Relaxed structures from a DFT study of H on S's site in free-standing monolayer 1T-ZrS2

They can include metastable forms and reference structures, such as a clean host or a free molecule. Learned potentials proposed many of the starting structures, and made any amorphous part.

A slab (HS71Zr36, charge +2, net moment 1 μB), relaxed in r2SCAN+rVV10:
108
Lattice="22.0701 0 0 -11.035 19.1132 0 0 0 19" pbc="T T F"
S 1.879 1.045 7.923
S 20.194 1.045 7.92
S 0.002 4.295 7.933
S 3.728 4.279 8.027
S 18.344 4.279 8.022
S 11.036 16.937 8.004
S 5.552 1.082 8.093
S 16.519 1.081 8.088
S -1.866 7.454 8.101
S 1.87 7.453 8.104
S 0.002 10.626 8.146
S -5.518 13.791 8.15
S 5.52 13.79 8.15
S 9.199 13.795 8.142
S 12.872 13.795 8.142
S -7.35 16.958 8.082
S -3.667 16.988 8.135
S 3.669 16.987 8.133
S 7.353 16.956 8.08
S 9.205 1.076 8.158
S 12.865 1.076 8.156
S 7.362 4.257 8.163
S 11.035 4.259 8.183
S 14.709 4.256 8.159
S 5.526 7.432 8.165
S 9.201 7.434 8.197
S 12.869 7.434 8.194
S 16.546 7.432 8.16
S -3.688 10.619 8.16
S 3.691 10.618 8.161
S 7.364 10.609 8.176
S 11.035 10.608 8.186
S 14.706 10.61 8.174
S -1.838 13.802 8.161
S 1.84 13.802 8.161
S 0 16.994 8.159
Zr 1.886 3.214 9.266
Zr 20.184 3.213 9.264
Zr 11.037 19.062 9.254
Zr 18.393 0.001 9.444
Zr 3.679 0.002 9.45
Zr 0.002 6.372 9.465
Zr 11.036 0.001 9.602
Zr 5.528 3.174 9.577
Zr 9.199 3.188 9.613
Zr 12.872 3.188 9.611
Zr 16.543 3.175 9.572
Zr -3.672 6.386 9.579
Zr 3.676 6.387 9.584
Zr 7.355 6.37 9.622
Zr 11.036 6.373 9.645
Zr 14.717 6.371 9.616
Zr -5.52 9.559 9.608
Zr -1.834 9.56 9.576
Zr 1.835 9.56 9.578
Zr 5.521 9.559 9.612
Zr 9.197 9.557 9.638
Zr 12.874 9.558 9.637
Zr -7.356 12.74 9.597
Zr -3.678 12.743 9.602
Zr 0.001 12.745 9.603
Zr 3.679 12.743 9.602
Zr 7.358 12.741 9.597
Zr 11.035 12.746 9.597
Zr -9.181 15.926 9.554
Zr -5.513 15.931 9.559
Zr -1.837 15.927 9.597
Zr 1.838 15.927 9.595
Zr 5.513 15.932 9.558
Zr 9.183 15.927 9.555
Zr -3.677 19.108 9.569
Zr 3.68 19.108 9.564
H 0.002 2.122 9.995
S 3.547 2.141 10.876
S 18.524 2.14 10.871
S -1.791 5.183 10.88
S 1.791 5.183 10.883
S -9.28 18.153 10.864
S 9.28 18.154 10.862
S 7.322 2.118 11.025
S 11.037 2.123 11.05
S 14.751 2.118 11.021
S 5.481 5.286 11.022
S 16.59 5.286 11.017
S 0 8.437 10.98
S -3.658 8.468 11.027
S 3.659 8.468 11.031
S -5.52 11.684 11.043
S -1.838 11.667 11.034
S 1.84 11.668 11.034
S 5.521 11.685 11.045
S -7.373 14.901 11.009
S -3.693 14.878 11.026
S 0.001 14.869 11.039
S 3.695 14.879 11.025
S 7.374 14.902 11.009
S 11.036 14.912 10.997
S -5.569 18.079 10.965
S -1.854 18.059 11.029
S 1.857 18.059 11.027
S 5.571 18.08 10.962
S 9.185 5.301 11.067
S 12.888 5.301 11.064
S 7.346 8.492 11.064
S 11.037 8.499 11.08
S 14.727 8.491 11.06
S 9.197 11.701 11.051
S 12.875 11.701 11.05

A slab (HS71Zr36, charge +2, net moment 1 μB), relaxed in r2SCAN+rVV10:
108
Lattice="22.0701 0 0 -11.035 19.1132 0 0 0 19" pbc="T T F"
S 1.879 1.04 7.913
S 20.193 1.041 7.917
S 0.001 4.291 7.916
S 3.73 4.277 8.009
S 18.342 4.277 8.013
S 11.036 16.932 8.01
S 5.552 1.078 8.083
S 16.52 1.079 8.088
S -1.869 7.453 8.086
S 1.871 7.453 8.084
S 0.001 10.627 8.131
S -7.353 16.953 8.083
S -3.669 16.986 8.13
S 3.672 16.986 8.132
S 7.356 16.953 8.086
S 9.207 1.075 8.152
S 12.867 1.076 8.155
S 7.366 4.258 8.153
S 11.038 4.261 8.182
S 14.709 4.257 8.158
S 5.531 7.434 8.153
S 9.205 7.437 8.198
S 12.87 7.437 8.2
S 16.542 7.433 8.157
S -3.693 10.62 8.153
S 3.696 10.62 8.151
S 7.37 10.612 8.18
S 11.037 10.611 8.198
S 14.703 10.612 8.181
S -5.523 13.789 8.152
S -1.84 13.803 8.153
S 1.844 13.803 8.153
S 5.526 13.79 8.153
S 9.202 13.794 8.155
S 12.87 13.793 8.154
S 0.002 16.993 8.154
Zr 1.886 3.212 9.248
Zr 11.039 19.061 9.25
Zr 20.184 3.214 9.251
Zr 3.68 0 9.446
Zr 18.396 0.002 9.447
Zr 0.002 6.372 9.447
Zr 11.038 0 9.597
Zr 5.529 3.173 9.559
Zr 9.199 3.188 9.605
Zr 12.872 3.187 9.611
Zr 16.541 3.175 9.568
Zr -3.673 6.387 9.567
Zr 3.676 6.386 9.563
Zr 7.354 6.369 9.616
Zr 11.036 6.373 9.647
Zr 14.717 6.37 9.619
Zr -5.519 9.559 9.608
Zr -1.833 9.56 9.561
Zr 1.837 9.56 9.56
Zr 5.522 9.559 9.605
Zr 9.198 9.556 9.645
Zr 12.874 9.557 9.647
Zr -7.355 12.74 9.609
Zr -3.677 12.742 9.596
Zr 0.002 12.744 9.59
Zr 3.68 12.743 9.597
Zr 7.358 12.74 9.607
Zr 11.035 12.746 9.616
Zr -9.18 15.924 9.56
Zr -5.511 15.93 9.559
Zr -1.836 15.927 9.589
Zr 1.839 15.927 9.592
Zr 5.515 15.932 9.562
Zr 9.182 15.925 9.566
Zr -3.675 19.108 9.561
Zr 3.681 19.107 9.563
H 0.006 2.122 9.984
S 3.547 2.144 10.862
S 18.528 2.144 10.866
S -1.787 5.184 10.865
S 1.792 5.183 10.863
S -9.278 18.158 10.863
S 9.283 18.158 10.864
S 7.32 2.118 11.015
S 11.035 2.122 11.046
S 14.752 2.118 11.02
S 5.478 5.285 11.007
S 16.595 5.286 11.013
S 0.002 8.436 10.962
S -3.653 8.467 11.018
S 3.656 8.465 11.015
S -5.514 11.682 11.045
S -1.835 11.664 11.022
S 1.838 11.664 11.022
S 5.517 11.681 11.044
S -7.369 14.903 11.016
S -3.69 14.877 11.022
S 0.001 14.866 11.031
S 3.693 14.876 11.023
S 7.372 14.901 11.018
S 11.037 14.914 11.009
S -5.568 18.082 10.961
S -1.854 18.058 11.022
S 1.856 18.057 11.024
S 5.571 18.081 10.964
S 9.182 5.298 11.063
S 12.889 5.299 11.065
S 7.341 8.488 11.062
S 11.036 8.496 11.087
S 14.731 8.489 11.065
S 9.195 11.698 11.063
S 12.878 11.699 11.063

A slab (HS71Zr36, charge +1), relaxed in r2SCAN+rVV10:
108
Lattice="22.0701 0 0 -11.035 19.1132 0 0 0 19" pbc="T T F"
S 1.876 1.036 7.909
S 20.192 1.038 7.916
S -0.002 4.286 7.907
S 3.731 4.276 8.001
S 18.337 4.277 8.009
S 11.034 16.928 8.021
S 5.547 1.078 8.079
S 9.204 1.076 8.147
S 16.523 1.079 8.09
S -1.873 7.449 8.079
S 1.871 7.45 8.076
S -3.697 10.618 8.148
S 0 10.626 8.121
S 3.698 10.62 8.149
S -1.843 13.801 8.145
S 1.845 13.803 8.148
S -7.36 16.952 8.088
S -3.674 16.985 8.125
S 0.002 16.993 8.147
S 3.676 16.986 8.132
S 7.36 16.952 8.096
S 12.869 1.077 8.152
S 7.363 4.259 8.152
S 11.037 4.263 8.182
S 14.71 4.258 8.161
S 5.53 7.433 8.154
S 9.203 7.439 8.204
S 12.869 7.438 8.206
S 16.54 7.431 8.159
S 7.371 10.615 8.188
S 11.035 10.615 8.211
S 14.699 10.613 8.187
S -5.53 13.789 8.153
S 5.53 13.792 8.158
S 9.204 13.797 8.172
S 12.865 13.795 8.169
Zr 1.887 3.212 9.234
Zr 20.178 3.213 9.242
Zr 11.037 19.062 9.251
Zr 3.681 0 9.445
Zr 0.002 6.372 9.435
Zr 18.39 0 9.453
Zr -1.834 9.559 9.55
Zr 1.834 9.56 9.549
Zr 11.036 0 9.589
Zr 5.529 3.172 9.558
Zr 9.199 3.188 9.602
Zr 12.87 3.187 9.61
Zr 16.538 3.175 9.571
Zr -3.674 6.387 9.568
Zr 3.675 6.386 9.561
Zr 7.355 6.37 9.617
Zr 14.715 6.372 9.624
Zr -5.521 9.558 9.607
Zr 5.521 9.558 9.607
Zr -7.357 12.74 9.616
Zr -3.678 12.742 9.591
Zr 0 12.744 9.58
Zr 3.678 12.742 9.594
Zr 7.357 12.74 9.618
Zr 11.034 12.746 9.635
Zr -9.181 15.925 9.575
Zr -5.512 15.93 9.557
Zr -1.837 15.926 9.58
Zr 1.837 15.926 9.585
Zr 5.512 15.93 9.567
Zr 9.181 15.927 9.583
Zr -3.676 19.107 9.554
Zr 3.677 19.106 9.562
Zr 11.035 6.373 9.651
Zr 9.197 9.556 9.655
Zr 12.873 9.557 9.655
H 0.006 2.117 9.981
S 3.541 2.145 10.856
S 18.532 2.146 10.865
S -1.785 5.18 10.857
S 1.786 5.179 10.853
S -9.28 18.167 10.867
S 9.283 18.166 10.872
S 7.317 2.116 11.01
S 11.033 2.119 11.041
S 14.751 2.117 11.02
S 5.472 5.283 11.004
S 16.597 5.285 11.013
S 0.001 8.433 10.951
S -3.649 8.466 11.014
S 3.65 8.463 11.011
S -5.511 11.681 11.045
S -1.835 11.662 11.013
S 1.834 11.66 11.014
S 5.511 11.679 11.047
S -7.366 14.905 11.022
S -3.689 14.877 11.016
S -0.001 14.864 11.022
S 3.688 14.875 11.022
S 7.368 14.903 11.029
S 11.037 14.917 11.025
S -5.568 18.083 10.957
S -1.856 18.057 11.014
S 1.853 18.057 11.018
S 5.568 18.083 10.967
S 9.18 5.295 11.062
S 12.888 5.296 11.067
S 7.336 8.486 11.065
S 11.035 8.493 11.093
S 14.734 8.488 11.068
S 9.191 11.697 11.075
S 12.88 11.698 11.074

A slab (HS71Zr36, net moment 1 μB), relaxed in r2SCAN+rVV10:
108
Lattice="22.0701 0 0 -11.035 19.1132 0 0 0 19" pbc="T T F"
S 1.88 1.039 7.931
S 20.189 1.039 7.927
S 0 4.294 7.933
S 3.718 4.271 8.006
S 18.351 4.271 8.003
S 11.035 16.943 8.001
S 5.544 1.077 8.086
S 9.201 1.073 8.143
S 12.866 1.074 8.142
S 16.523 1.076 8.082
S 7.357 4.256 8.147
S 14.71 4.256 8.145
S -1.867 7.449 8.086
S 1.865 7.448 8.086
S 5.525 7.429 8.147
S 16.543 7.43 8.146
S -3.692 10.618 8.143
S -0.001 10.623 8.12
S 3.69 10.618 8.143
S -5.525 13.792 8.143
S -1.843 13.802 8.143
S 1.841 13.802 8.143
S 5.523 13.792 8.142
S 9.201 13.796 8.145
S 12.867 13.797 8.145
S -7.357 16.959 8.085
S -3.675 16.987 8.12
S -0.002 16.992 8.143
S 3.672 16.986 8.118
S 7.354 16.958 8.082
S 11.034 4.258 8.159
S 9.198 7.434 8.182
S 12.869 7.434 8.181
S 7.365 10.613 8.159
S 11.034 10.614 8.18
S 14.703 10.613 8.159
Zr 1.884 3.212 9.27
Zr 20.183 3.21 9.27
Zr 11.033 19.062 9.268
Zr 3.676 0.002 9.463
Zr 18.391 0.001 9.457
Zr 0.001 6.369 9.462
Zr 11.035 0 9.585
Zr 5.527 3.173 9.562
Zr 9.197 3.188 9.594
Zr 12.87 3.187 9.597
Zr 16.54 3.176 9.558
Zr -3.674 6.385 9.562
Zr 3.674 6.386 9.565
Zr 7.353 6.369 9.606
Zr 11.034 6.373 9.627
Zr 14.716 6.37 9.605
Zr -1.837 9.557 9.556
Zr 1.835 9.558 9.555
Zr 5.521 9.558 9.594
Zr 9.197 9.555 9.626
Zr 12.871 9.556 9.626
Zr 16.548 9.557 9.594
Zr -3.68 12.741 9.587
Zr -0.001 12.743 9.58
Zr 3.677 12.742 9.585
Zr 7.357 12.739 9.596
Zr 11.034 12.746 9.604
Zr 14.711 12.739 9.595
Zr -9.183 15.926 9.559
Zr -5.517 15.93 9.556
Zr -1.839 15.926 9.58
Zr 1.838 15.927 9.579
Zr 5.514 15.929 9.553
Zr 9.182 15.925 9.557
Zr -3.679 19.109 9.557
Zr 3.678 19.11 9.554
H -0.004 2.12 9.992
S 3.549 2.142 10.878
S 18.519 2.141 10.875
S -1.793 5.188 10.876
S 1.79 5.188 10.879
S -9.279 18.153 10.875
S 9.275 18.153 10.874
S 7.32 2.119 11.019
S 11.034 2.119 11.033
S 14.749 2.118 11.018
S 5.481 5.288 11.007
S 9.183 5.298 11.05
S 12.885 5.299 11.049
S 16.587 5.287 11.005
S -0.001 8.442 10.965
S -3.658 8.466 11.018
S 3.656 8.467 11.019
S 7.341 8.49 11.05
S 14.727 8.489 11.049
S -5.516 11.682 11.033
S -1.838 11.666 11.015
S 1.836 11.666 11.014
S 5.513 11.682 11.033
S 9.192 11.696 11.049
S 12.876 11.696 11.049
S -7.372 14.899 11.018
S -3.691 14.875 11.015
S -0.001 14.866 11.025
S 3.689 14.875 11.013
S 7.37 14.9 11.017
S 11.033 14.908 11.004
S -5.565 18.078 10.965
S -1.853 18.056 11.014
S 1.852 18.056 11.013
S 5.563 18.078 10.962
S 11.034 8.495 11.073

A slab (HS71Zr36, charge +1), relaxed in HSE06:
108
Lattice="22.0655 0 0 -11.0328 19.1093 0 0 0 19" pbc="T T F"
S 1.88 1.038 7.916
S 20.187 1.038 7.916
S 0 4.291 7.918
S 3.732 4.278 8.016
S 18.333 4.278 8.015
S 11.033 16.924 8.017
S 5.549 1.081 8.094
S 16.517 1.082 8.093
S -1.872 7.448 8.095
S 1.872 7.448 8.094
S 0 10.622 8.135
S -7.356 16.949 8.094
S 7.357 16.949 8.094
S -3.672 16.983 8.135
S 3.673 16.983 8.134
S 9.202 1.077 8.158
S 12.864 1.078 8.159
S 7.36 4.258 8.168
S 11.033 4.262 8.191
S 14.706 4.259 8.168
S 5.528 7.429 8.168
S 9.2 7.435 8.212
S 12.867 7.435 8.213
S 16.537 7.429 8.169
S -3.695 10.615 8.159
S 3.696 10.615 8.159
S 7.368 10.609 8.191
S 11.033 10.611 8.213
S 14.698 10.61 8.192
S -5.526 13.787 8.16
S -1.842 13.799 8.155
S 1.843 13.799 8.155
S 5.527 13.787 8.159
S 9.202 13.792 8.168
S 12.864 13.792 8.169
S 0 16.99 8.155
Zr 1.891 3.214 9.238
Zr 20.172 3.215 9.238
Zr 11.034 19.053 9.242
Zr 3.679 0 9.447
Zr 18.387 0 9.446
Zr 0.002 6.371 9.446
Zr 11.033 0 9.59
Zr 5.53 3.171 9.569
Zr 9.198 3.187 9.608
Zr 12.867 3.187 9.61
Zr 16.532 3.173 9.569
Zr -3.674 6.389 9.572
Zr 3.676 6.388 9.572
Zr 7.354 6.369 9.624
Zr 14.712 6.37 9.626
Zr -5.52 9.558 9.609
Zr -1.834 9.559 9.558
Zr 1.834 9.559 9.558
Zr 5.521 9.558 9.609
Zr -7.355 12.736 9.611
Zr -3.677 12.74 9.592
Zr 0 12.742 9.583
Zr 3.678 12.74 9.591
Zr 7.356 12.736 9.609
Zr 11.032 12.743 9.625
Zr -9.178 15.92 9.568
Zr -5.51 15.926 9.558
Zr -1.836 15.923 9.583
Zr 1.837 15.923 9.583
Zr 5.511 15.926 9.558
Zr 9.177 15.921 9.57
Zr -3.675 19.102 9.559
Zr 3.676 19.102 9.558
Zr 11.033 6.373 9.651
Zr 9.196 9.554 9.651
Zr 12.87 9.555 9.651
H 0.002 2.117 9.967
S 3.537 2.144 10.855
S 18.528 2.144 10.854
S -1.786 5.175 10.854
S 1.786 5.175 10.854
S -9.281 18.161 10.855
S 9.282 18.161 10.855
S 7.317 2.115 11.011
S 11.033 2.118 11.036
S 14.749 2.115 11.011
S 5.474 5.283 11.007
S 16.593 5.282 11.008
S 0.001 8.433 10.952
S -3.651 8.465 11.012
S 3.651 8.464 11.011
S -5.511 11.681 11.037
S -1.835 11.662 11.01
S 1.835 11.662 11.01
S 5.512 11.681 11.037
S -7.367 14.901 11.011
S -3.689 14.874 11.01
S 0 14.863 11.016
S 3.69 14.874 11.01
S 7.367 14.901 11.011
S 11.033 14.914 11.007
S -5.568 18.078 10.953
S -1.853 18.052 11.01
S 1.854 18.052 11.009
S 5.568 18.078 10.952
S 9.181 5.295 11.06
S 12.885 5.295 11.06
S 7.337 8.488 11.06
S 11.033 8.493 11.084
S 14.729 8.489 11.061
S 9.189 11.697 11.06
S 12.876 11.697 11.061

A slab (HS71Zr36, net moment 1 μB), relaxed in HSE06:
108
Lattice="22.0655 0 0 -11.0328 19.1093 0 0 0 19" pbc="T T F"
S 1.882 1.036 7.935
S 20.183 1.037 7.936
S -0.001 4.297 7.937
S 3.719 4.271 8.006
S 18.346 4.271 8.009
S 11.033 16.939 8.008
S 5.545 1.076 8.095
S 16.52 1.076 8.095
S -1.866 7.449 8.097
S 1.865 7.449 8.096
S -0.001 10.621 8.135
S -7.353 16.954 8.096
S -3.673 16.983 8.135
S 3.672 16.983 8.133
S 7.353 16.954 8.095
S 9.2 1.072 8.154
S 12.865 1.073 8.154
S 7.357 4.256 8.155
S 11.033 4.256 8.167
S 14.708 4.256 8.156
S 5.525 7.428 8.154
S 9.197 7.433 8.188
S 12.869 7.433 8.189
S 16.54 7.428 8.157
S -3.69 10.616 8.156
S 3.689 10.616 8.154
S 7.363 10.612 8.167
S 11.033 10.613 8.188
S 14.703 10.612 8.168
S -5.522 13.79 8.156
S -1.841 13.8 8.158
S 1.84 13.8 8.157
S 5.522 13.79 8.154
S 9.201 13.795 8.155
S 12.865 13.795 8.156
S -0.001 16.988 8.157
Zr 1.887 3.213 9.265
Zr 20.177 3.212 9.269
Zr 11.032 19.056 9.268
Zr 3.673 0.003 9.463
Zr 18.392 0.003 9.463
Zr 0.001 6.365 9.464
Zr 11.033 0.001 9.589
Zr 5.525 3.173 9.561
Zr 9.195 3.188 9.596
Zr 12.869 3.187 9.597
Zr 16.539 3.175 9.562
Zr -3.672 6.383 9.564
Zr 3.673 6.383 9.562
Zr 7.351 6.367 9.606
Zr 11.033 6.372 9.625
Zr 14.715 6.368 9.608
Zr -1.836 9.553 9.564
Zr 1.836 9.553 9.562
Zr 5.52 9.555 9.596
Zr 9.196 9.553 9.624
Zr 12.869 9.554 9.625
Zr 16.545 9.555 9.598
Zr -3.679 12.739 9.592
Zr 0 12.739 9.588
Zr 3.679 12.739 9.589
Zr 7.357 12.737 9.596
Zr 11.032 12.745 9.607
Zr 14.709 12.737 9.598
Zr -9.181 15.923 9.562
Zr -5.516 15.928 9.563
Zr -1.839 15.924 9.588
Zr 1.839 15.924 9.587
Zr 5.516 15.928 9.561
Zr 9.181 15.923 9.561
Zr -3.68 19.107 9.562
Zr 3.68 19.107 9.561
H 0 2.12 9.982
S 3.546 2.144 10.869
S 18.519 2.143 10.871
S -1.79 5.184 10.871
S 1.791 5.183 10.87
S -9.277 18.152 10.871
S 9.277 18.152 10.87
S 7.318 2.121 11.014
S 11.032 2.12 11.028
S 14.747 2.12 11.015
S 5.479 5.286 11
S 9.182 5.298 11.043
S 12.882 5.298 11.044
S 16.586 5.286 11.002
S 0 8.438 10.963
S -3.657 8.463 11.017
S 3.657 8.462 11.014
S 7.341 8.488 11.043
S 14.724 8.488 11.044
S -5.514 11.679 11.029
S -1.838 11.663 11.014
S 1.838 11.663 11.013
S 5.514 11.679 11.028
S 9.191 11.693 11.043
S 12.874 11.693 11.043
S -7.372 14.896 11.015
S -3.69 14.872 11.014
S 0 14.863 11.024
S 3.69 14.871 11.012
S 7.371 14.896 11.014
S 11.032 14.906 11.001
S -5.564 18.076 10.962
S -1.852 18.054 11.013
S 1.852 18.054 11.012
S 5.563 18.075 10.961
S 11.032 8.493 11.065

A slab (HS71Zr36, charge -1), relaxed in r2SCAN+rVV10:
108
Lattice="22.0701 0 0 -11.035 19.1132 0 0 0 19" pbc="T T F"
S 1.883 1.033 7.936
S 20.187 1.034 7.934
S -0.001 4.298 7.934
S 3.711 4.268 7.988
S 18.358 4.268 7.987
S 11.035 16.949 7.995
S 5.542 1.071 8.08
S 9.201 1.069 8.133
S 12.868 1.069 8.133
S 16.526 1.071 8.079
S 7.357 4.256 8.131
S 11.035 4.256 8.136
S 14.712 4.257 8.131
S 5.525 7.431 8.133
S 16.544 7.431 8.134
S -1.863 7.45 8.08
S 1.862 7.451 8.08
S -3.69 10.621 8.138
S -0.001 10.624 8.113
S 3.689 10.62 8.138
S 7.363 10.616 8.144
S 14.706 10.617 8.143
S -5.524 13.793 8.141
S -1.843 13.801 8.142
S 1.841 13.802 8.142
S 5.522 13.794 8.141
S 9.203 13.798 8.142
S 12.866 13.799 8.143
S -7.356 16.959 8.086
S -3.676 16.985 8.114
S -0.001 16.99 8.139
S 3.675 16.985 8.114
S 7.353 16.959 8.085
S 9.198 7.437 8.164
S 12.871 7.436 8.164
S 11.034 10.618 8.17
Zr 1.883 3.211 9.277
Zr 20.185 3.21 9.278
Zr 11.034 19.063 9.283
Zr 3.674 0.003 9.469
Zr 18.396 0.003 9.467
Zr 5.524 3.174 9.549
Zr 16.545 3.175 9.548
Zr 0.001 6.366 9.464
Zr 7.354 -0.001 9.554
Zr 11.035 0.001 9.578
Zr 14.716 -0.001 9.553
Zr 9.196 3.188 9.58
Zr 12.872 3.188 9.581
Zr -3.673 6.38 9.552
Zr 3.673 6.382 9.552
Zr 7.351 6.368 9.588
Zr 11.035 6.372 9.608
Zr 14.718 6.368 9.589
Zr -1.839 9.553 9.553
Zr 1.836 9.554 9.554
Zr 5.521 9.556 9.586
Zr 9.197 9.556 9.614
Zr 12.872 9.556 9.613
Zr 16.549 9.556 9.586
Zr -3.681 12.741 9.587
Zr -0.001 12.741 9.581
Zr 3.679 12.741 9.585
Zr 7.358 12.741 9.593
Zr 11.035 12.748 9.6
Zr 14.71 12.74 9.592
Zr -9.187 15.928 9.56
Zr -5.522 15.93 9.558
Zr -1.842 15.927 9.58
Zr 1.838 15.927 9.579
Zr 5.518 15.931 9.56
Zr 9.183 15.928 9.557
H 0 2.124 10
S 3.555 2.144 10.881
S 18.515 2.143 10.88
S -1.793 5.192 10.88
S 1.793 5.193 10.88
S -9.274 18.152 10.886
S 9.273 18.152 10.885
S 7.321 2.124 11.018
S 11.034 2.12 11.022
S 14.748 2.123 11.018
S 5.485 5.29 10.997
S 9.183 5.299 11.035
S 12.885 5.3 11.035
S 16.584 5.289 10.997
S -0.001 8.443 10.966
S -3.659 8.464 11.021
S 3.658 8.463 11.021
S 7.342 8.487 11.039
S 14.727 8.487 11.039
S -5.515 11.68 11.03
S -1.839 11.665 11.016
S 1.837 11.665 11.015
S 5.513 11.68 11.03
S 9.193 11.693 11.045
S 12.876 11.693 11.045
S -7.373 14.898 11.028
S -3.69 14.873 11.017
S -0.001 14.866 11.031
S 3.688 14.873 11.016
S 7.373 14.898 11.027
S 11.034 14.904 11.007
S -5.561 18.078 10.969
S -1.851 18.059 11.012
S 1.85 18.059 11.012
S 5.56 18.079 10.968
S 11.035 8.492 11.066

A slab (HS71Zr36, charge -2, net moment 1 μB), relaxed in r2SCAN+rVV10:
108
Lattice="22.0701 0 0 -11.035 19.1132 0 0 0 19" pbc="T T F"
S 1.88 1.039 7.932
S 20.192 1.04 7.936
S 0.001 4.296 7.933
S 3.71 4.267 7.993
S 18.364 4.268 7.993
S 11.037 16.956 7.993
S 5.546 1.074 8.075
S 9.204 1.071 8.129
S 12.87 1.072 8.134
S 16.527 1.074 8.075
S 7.36 4.258 8.127
S 11.037 4.257 8.141
S 14.714 4.258 8.13
S 5.527 7.431 8.132
S 16.546 7.431 8.136
S -1.862 7.451 8.078
S 1.864 7.452 8.08
S -3.688 10.619 8.134
S 0.002 10.625 8.117
S 3.69 10.62 8.133
S 7.365 10.616 8.144
S 14.709 10.616 8.145
S -5.521 13.793 8.133
S -1.839 13.802 8.14
S 1.842 13.803 8.137
S 5.524 13.795 8.137
S 9.204 13.798 8.132
S 12.868 13.798 8.135
S -7.353 16.961 8.073
S -3.671 16.987 8.112
S 0.002 16.992 8.133
S 3.676 16.988 8.114
S 7.355 16.962 8.075
S 9.2 7.435 8.165
S 12.873 7.435 8.164
S 11.036 10.617 8.162
Zr 1.883 3.21 9.289
Zr 20.187 3.209 9.29
Zr 11.035 19.064 9.291
Zr 3.675 0.002 9.463
Zr 18.397 0.003 9.467
Zr 5.526 3.176 9.548
Zr 0 6.366 9.466
Zr 7.355 -0.001 9.552
Zr 11.036 0.001 9.581
Zr 14.717 -0.001 9.554
Zr 9.198 3.187 9.585
Zr 12.873 3.187 9.587
Zr 16.545 3.176 9.551
Zr -3.674 6.379 9.555
Zr 3.675 6.381 9.553
Zr 7.353 6.368 9.594
Zr 11.036 6.372 9.613
Zr 14.719 6.369 9.596
Zr -5.519 9.556 9.591
Zr -1.837 9.553 9.558
Zr 1.837 9.554 9.558
Zr 5.52 9.557 9.589
Zr 9.198 9.556 9.613
Zr 12.874 9.556 9.614
Zr -7.358 12.741 9.59
Zr -3.679 12.742 9.586
Zr 0 12.741 9.583
Zr 3.68 12.742 9.585
Zr 7.358 12.741 9.589
Zr 11.035 12.749 9.596
Zr -9.186 15.927 9.551
Zr -5.519 15.931 9.553
Zr -1.84 15.928 9.58
Zr 1.84 15.928 9.581
Zr 5.519 15.931 9.556
Zr 9.184 15.927 9.552
H 0.002 2.124 10.007
S 3.556 2.139 10.888
S 18.515 2.14 10.891
S -1.793 5.193 10.888
S 1.793 5.193 10.89
S -9.272 18.149 10.887
S 9.273 18.149 10.89
S 7.319 2.12 11.019
S 11.034 2.119 11.034
S 14.749 2.121 11.021
S 5.483 5.287 11.002
S 9.184 5.298 11.045
S 12.884 5.298 11.044
S 16.586 5.287 11.008
S 0 8.441 10.976
S -3.66 8.462 11.024
S 3.658 8.462 11.023
S 7.343 8.488 11.048
S 14.726 8.488 11.05
S -5.516 11.681 11.033
S -1.839 11.665 11.023
S 1.837 11.665 11.02
S 5.514 11.681 11.036
S 9.193 11.694 11.044
S 12.876 11.694 11.048
S -7.375 14.898 11.021
S -3.691 14.874 11.022
S -0.001 14.866 11.031
S 3.69 14.874 11.023
S 7.373 14.897 11.022
S 11.035 14.905 11.009
S -5.562 18.077 10.97
S -1.854 18.057 11.015
S 1.852 18.058 11.02
S 5.56 18.076 10.97
S 11.034 8.493 11.068
